Relaxed crystal structures

Tl2HgI4 (I-42m), relaxed in r2SCAN+rVV10:
{"group": "I-42m", "cell": {"a": 8.328, "c": 7.696}, "sites": [["Hg", "2a", 0, 0, 0], ["Tl", "4c", 0, 0.5, 0], ["I", "8i", 0.1843, 0.1843, 0.2362]]}

CdIn2I4 (I-42m), relaxed in r2SCAN+rVV10:
{"group": "I-42m", "cell": {"a": 8.361, "c": 7.517}, "sites": [["Cd", "2a", 0, 0, 0], ["In", "4c", 0, 0.5, 0], ["I", "8i", 0.1832, 0.1832, 0.2371]]}

Tl2ZnI4 (I-42m), relaxed in r2SCAN+rVV10:
{"group": "I-42m", "cell": {"a": 8.326, "c": 7.471}, "sites": [["Zn", "2a", 0, 0, 0], ["Tl", "4c", 0, 0.5, 0], ["I", "8i", 0.1735, 0.1735, 0.2211]]}

Ag2PbI4 (I422), relaxed in r2SCAN:
{"group": "I422", "cell": {"a": 8.089, "c": 7.472}, "sites": [["Pb", "2a", 0, 0, 0], ["Ag", "4c", 0, 0.5, 0], ["I", "8j", 0.1894, 0.6894, 0.25]]}

Cs2SiI4 (Fmm2), relaxed in r2SCAN+rVV10:
{"group": "Fmm2", "cell": {"a": 8.135, "b": 18.956, "c": 8.222}, "sites": [["Cs", "8c", 0, 0.1417, 0], ["Si", "4a", 0, 0, 0.4775], ["I", "8c", 0, 0.1581, 0.4951], ["I", "8d", 0.246, 0, 0.2584]]}

Tl2HgI4 (I-42m), relaxed in r2SCAN:
{"group": "I-42m", "cell": {"a": 8.439, "c": 8.033}, "sites": [["Hg", "2a", 0, 0, 0], ["Tl", "4c", 0, 0.5, 0], ["I", "8i", 0.1864, 0.1864, 0.2203]]}
